Relaxed point defects in Al2Te2Se (Imm2)

Each is one defect in a periodic cell, named by the atoms that it adds and removes. Nearby atoms may have rearranged, and its site needn't be the most stable one. Unless it was free, the lattice is the bulk crystal's, which may come from another functional.

Zn in place of one Al atom (Al19Se10Te20Zn, charge +1), relaxed in r2SCAN+rVV10:
50
Lattice="10.331 -6.1017 2.954 10.331 6.1017 -2.954 6.1986 6.1017 8.8619" pbc="T T T"
Al 8.26 4.225 -0.123
Al 12.433 4.236 -0.081
Al 12.396 8.017 -0.085
Al 16.708 4.055 0.127
Se 2.213 0.019 1.505
Se 14.377 -0.006 1.498
Se 18.602 0.022 1.502
Te 6.216 4.193 1.577
Te 10.318 4.213 1.563
Te 14.505 4.206 1.594
Te 14.497 7.98 1.589
Se 7.003 0.013 1.74
Se 9.467 0.01 1.726
Te 18.597 4.126 1.882
Al 14.409 -1.876 2.904
Al 14.479 1.867 2.879
Al 18.58 1.781 3.022
Al 10.163 2.029 2.995
Zn 10.197 -2.04 3.074
Al 6.33 2.045 3.057
Se 12.39 6.071 4.438
Te 12.338 1.898 4.49
Se 8.291 6.121 4.501
Se 16.53 6.105 4.453
Te 12.371 -1.881 4.561
Te 16.47 1.857 4.64
Te 20.708 1.891 4.621
Te 16.484 10.323 4.665
Te 8.272 2.032 4.809
Al 12.357 4.211 5.835
Al 16.523 4.223 5.832
Al 20.67 4.24 5.849
Al 12.376 7.947 5.819
Al 16.532 7.96 5.851
Al 20.672 7.972 5.896
Al 8.267 4.384 6.03
Se 14.454 -0.065 7.376
Se 10.384 0.029 7.433
Te 14.438 4.111 7.476
Te 18.581 4.198 7.506
Te 22.74 4.16 7.51
Te 10.335 8.032 7.517
Te 14.443 8.005 7.491
Te 22.786 7.995 7.52
Te 10.392 4.224 7.631
Te 18.586 8.01 7.551
Al 14.491 -1.894 8.811
Al 14.515 1.797 8.768
Al 18.574 1.905 8.822
Te 16.518 1.921 10.454

Zn in place of one Al atom (Al19Se10Te20Zn, atomic moments summing to 0.6 μB), relaxed in r2SCAN+rVV10:
50
Lattice="10.331 -6.1017 2.954 10.331 6.1017 -2.954 6.1986 6.1017 8.8619" pbc="T T T"
Al 8.261 4.229 -0.054
Al 12.404 8.01 -0.056
Al 12.413 4.239 -0.043
Se 2.2 0.014 1.532
Se 14.378 -0.011 1.535
Se 18.596 0.001 1.526
Se 6.572 -0.006 1.619
Se 9.921 0.035 1.586
Te 6.203 4.178 1.628
Te 10.331 4.221 1.615
Te 14.478 4.184 1.627
Te 14.476 8 1.634
Te 18.596 4.158 1.741
Al 14.425 -1.881 2.944
Al 18.583 1.849 2.947
Al 10.274 1.938 2.937
Al 14.475 1.865 2.914
Al 6.285 -1.935 3
Zn 10.285 -1.91 2.972
Al 6.247 1.914 2.979
Se 8.297 6.105 4.497
Se 12.409 6.09 4.476
Se 16.543 6.097 4.475
Se 20.676 6.117 4.488
Te 12.387 -1.896 4.593
Te 12.375 1.909 4.555
Te 16.51 1.883 4.619
Te 20.676 1.914 4.597
Te 16.513 10.299 4.633
Te 8.273 1.967 4.681
Al 12.377 4.221 5.865
Al 16.525 4.222 5.861
Al 20.658 4.236 5.865
Al 8.266 4.288 5.941
Al 12.381 7.965 5.858
Al 16.531 7.96 5.867
Al 20.671 7.967 5.896
Se 14.451 -0.03 7.418
Te 14.45 4.134 7.517
Te 18.584 4.179 7.538
Te 22.73 4.174 7.532
Te 10.33 8.029 7.536
Te 14.453 8.022 7.52
Te 22.752 8.012 7.543
Te 10.355 4.197 7.593
Te 18.586 8.019 7.559
Al 14.479 -1.88 8.825
Al 14.509 1.823 8.828
Al 18.56 1.869 8.847
Te 16.526 1.914 10.497

Zn in place of one Al atom (Al47Se24Te48Zn, charge -1), relaxed in r2SCAN+rVV10:
120
Lattice="0 12.2034 11.8159 0 12.2034 -11.8159 -12.3972 0 11.8159" pbc="T T T"
Te 0 10.292 -7.202
Te -0.002 14.131 -7.239
Al -0.001 16.435 -5.953
Al -0.003 7.969 -5.925
Se -6.195 12.205 -4.369
Se -2.072 12.207 -4.382
Te -2.068 8.02 -4.25
Te -2.067 16.388 -4.269
Al -6.199 10.341 -2.973
Al -2.058 10.346 -2.976
Al -6.218 14.074 -2.973
Al -2.071 14.072 -2.987
Se -4.166 6.095 -1.417
Se -4.114 18.307 -1.412
Se 0 18.308 -1.415
Te -0.002 1.923 -1.294
Te -8.267 10.29 -1.299
Te -4.131 10.285 -1.304
Te -0.001 10.332 -1.299
Te -8.279 14.13 -1.312
Te -4.134 14.124 -1.311
Te -0.004 14.132 -1.309
Te -0.001 22.5 -1.292
Zn -0.003 4.293 -0.075
Al -0.001 7.963 -0.089
Al -4.096 4.236 0
Al -4.12 7.958 -0.026
Al -4.138 16.438 -0.019
Al -0.002 16.443 -0.021
Al -4.136 20.174 -0.018
Al -0.002 20.177 -0.023
Se -10.328 12.214 1.533
Se -6.192 12.207 1.537
Se -2.068 12.211 1.537
Te -2.063 4.205 1.644
Te -6.195 8.021 1.648
Te -2.051 8.025 1.635
Te -6.196 16.383 1.647
Te -2.067 16.389 1.652
Te -2.068 20.235 1.658
Al -2.079 1.913 2.894
Al -6.197 10.34 2.928
Al -2.066 10.331 2.918
Al -10.334 10.359 2.933
Al -10.32 14.117 2.895
Al -6.201 14.074 2.935
Al -2.068 14.072 2.938
Al -2.066 22.561 2.934
Se -8.266 6.105 4.493
Se -4.133 6.11 4.489
Se -0.003 6.112 4.484
Se -8.276 18.314 4.488
Se -4.135 18.309 4.494
Se -0.001 18.31 4.491
Te -4.135 1.913 4.608
Te -8.263 10.287 4.604
Te -4.13 10.286 4.602
Te -0.002 10.289 4.601
Te -8.265 14.116 4.61
Te -4.133 14.124 4.61
Te -0.001 14.134 4.61
Te -4.137 22.491 4.605
Al -8.281 4.24 5.894
Al -4.14 4.235 5.873
Al -8.274 7.972 5.887
Al -4.137 7.97 5.888
Al -0.004 7.97 5.885
Al -8.262 16.439 5.872
Al -4.119 16.443 5.894
Al -0.001 16.454 5.903
Al -8.269 20.173 5.888
Al -4.128 20.176 5.888
Se -10.326 12.207 7.433
Se -6.206 12.204 7.447
Se -2.101 12.194 7.431
Te -10.333 16.388 7.546
Te -10.334 4.179 7.571
Te -6.202 4.186 7.554
Te -10.333 8.022 7.564
Te -6.203 8.023 7.561
Te -2.069 8.022 7.564
Te -6.199 16.391 7.553
Te -2.065 16.383 7.57
Te -10.336 20.225 7.564
Te -6.201 20.226 7.561
Al -10.342 10.347 8.84
Al -6.204 10.341 8.844
Al -2.067 10.345 8.841
Al -10.333 14.072 8.828
Al -6.184 14.074 8.84
Al -10.336 22.549 8.839
Al -10.38 1.846 8.855
Al -2.02 14.049 8.853
Se -12.388 6.178 10.308
Se -8.227 6.094 10.402
Se -8.279 18.308 10.399
Te -8.271 10.285 10.515
Te -4.135 10.291 10.518
Te -8.268 14.124 10.502
Te -4.123 14.13 10.5
Al -8.305 4.236 11.819
Al -8.282 7.957 11.792
Al -8.264 16.438 11.792
Al -8.266 20.174 11.795
Se -2.072 12.212 13.35
Se -10.332 12.21 13.352
Se -6.207 12.208 13.354
Te -10.337 4.204 13.463
Te -10.349 8.027 13.453
Te -6.207 8.022 13.469
Te -10.333 16.388 13.466
Te -6.206 16.383 13.458
Te -10.333 20.236 13.473
Al -10.333 10.332 14.736
Al -6.203 10.341 14.746
Al -6.199 14.076 14.749
Al -10.333 14.071 14.752
Te -8.27 10.287 16.421
Te -8.268 14.126 16.424
Se -10.299 12.196 19.247
